Relaxed surfaces of CdAlSbTe (R3m)

Miller indices refer to the conventional cell with roughly a = 4.5 Å, c = 22.4 Å. A slab's termination, or an adsorbate's site, needn't be the most stable one. Unless it was free, the lattice is the bulk crystal's, which may come from another functional.

A (11-20) slab (7 Al, 7 Cd, 7 Sb and 7 Te atoms), relaxed in r2SCAN:
28
Lattice="7.7366 0 0 2.5789 7.4115 0 0 0 27.7803" pbc="T T F"
Te 5.177 6.18 6.864
Sb 7.846 2.915 7.022
Cd 0.299 0.234 7.635
Al 5.503 3.783 7.829
Cd 6.351 7.309 9.216
Al 8.917 3.558 9.382
Te 8.962 6.223 9.401
Sb 3.756 2.698 9.494
Te 5.102 6.205 11.585
Sb 7.686 2.765 11.66
Al 5.097 3.535 11.693
Cd 10.246 7.389 11.656
Sb 3.788 2.726 13.89
Al 8.96 3.566 13.89
Te 8.961 6.224 13.89
Cd 6.348 7.34 13.89
Sb 7.686 2.765 16.12
Al 5.097 3.535 16.087
Cd 10.246 7.389 16.124
Te 5.102 6.205 16.195
Sb 3.756 2.698 18.286
Al 8.917 3.558 18.399
Te 8.962 6.223 18.38
Cd 6.351 7.309 18.564
Al 5.503 3.783 19.951
Cd 0.299 0.234 20.145
Sb 7.846 2.915 20.759
Te 5.177 6.18 20.916

A (01-18) slab (7 Al, 7 Cd, 7 Sb and 7 Te atoms), relaxed in r2SCAN with the first 12 atoms held:
28
Lattice="4.4668 0 0 0 12.702 0 0 0 28.1223" pbc="T T F"
Te 0 1.686 11.704
Al 2.233 9.696 11.803
Cd 2.233 3.415 11.901
Sb 0 8.181 11.904
Te 2.233 11.247 13.961
Al 0 6.554 14.06
Cd 0 0.274 14.158
Sb 2.233 5.039 14.161
Te 0 8.105 16.219
Al 2.233 3.413 16.317
Sb 0 1.897 16.418
Cd 2.233 9.834 16.415
Te 0 7.93 6.873
Sb 0 1.539 7.289
Cd 2.233 9.334 7.725
Al 2.233 2.763 8.057
Cd 0 6.783 9.435
Al 0 0.089 9.545
Te 2.233 4.937 9.471
Sb 2.233 11.302 9.675
Te 2.233 5 18.484
Al 0 0.295 18.598
Sb 2.233 11.52 18.61
Cd 0 6.812 18.787
Cd 2.233 2.902 20.25
Al 2.233 9.485 20.295
Te 0 1.462 21.008
Sb 0 8.306 21.136

A (01-15) slab (5 Al, 5 Cd, 5 Sb and 5 Te atoms), relaxed in r2SCAN with the first 8 atoms held:
20
Lattice="4.4668 0 0 2.2334 9.8233 0 0 0 27.7985" pbc="T T F"
Cd 4.467 9.494 11.647
Te 2.233 7.766 11.853
Al 4.467 3.222 13.027
Sb 2.233 1.77 13.473
Cd 2.233 6.955 14.566
Te 4.467 5.227 14.771
Al 2.233 0.683 15.946
Sb 2.233 9.055 16.392
Sb 2.233 6.471 7.475
Al 4.467 7.786 7.957
Te 2.233 0.474 8.662
Cd 4.467 2.064 9.205
Al 2.233 5.784 10.078
Sb 4.467 4.379 10.608
Te 2.233 2.732 17.612
Cd 4.467 4.563 17.64
Al 2.233 7.88 18.918
Sb 4.467 6.53 19.507
Cd 2.233 1.062 19.825
Te 2.233 9.727 20.9

A (10-14) slab (10 Al, 10 Cd, 10 Sb and 10 Te atoms), relaxed in r2SCAN with the first 20 atoms held:
40
Lattice="8.9335 0 0 0 9.0295 0 0 0 30.3245" pbc="T T F"
Sb 0 6.706 11.951
Sb 4.467 6.706 11.951
Te 0 1.99 12.091
Te 4.467 1.99 12.091
Cd 0 4.422 13.54
Cd 4.467 4.422 13.54
Al 0 8.838 13.609
Al 4.467 8.838 13.609
Sb 2.233 8.916 15.126
Sb 6.7 8.916 15.126
Te 2.233 4.2 15.266
Te 6.7 4.2 15.266
Cd 2.233 6.632 16.715
Cd 6.7 6.632 16.715
Al 2.233 2.018 16.784
Al 6.7 2.018 16.784
Sb 0 2.096 18.301
Sb 4.467 2.096 18.301
Te 0 6.409 18.441
Te 4.467 6.409 18.441
Cd 0 8.741 8.576
Sb 1.965 4.533 8.705
Sb 6.968 4.533 8.704
Te 2.6 8.754 8.794
Te 6.333 8.753 8.793
Al 4.467 4.59 8.878
Cd 2.25 2.222 10.334
Cd 6.683 2.221 10.334
Al 2.245 6.608 10.436
Al 6.688 6.607 10.435
Al 4.51 4.151 19.984
Al 8.89 4.151 19.984
Cd 4.622 8.956 20.041
Cd 8.766 8.956 20.04
Al 2.232 6.533 20.49
Sb 2.233 4.18 21.479
Sb 6.7 4.618 21.495
Te 2.226 8.781 21.638
Te 6.694 8.389 21.89
Cd 6.699 2.018 21.981
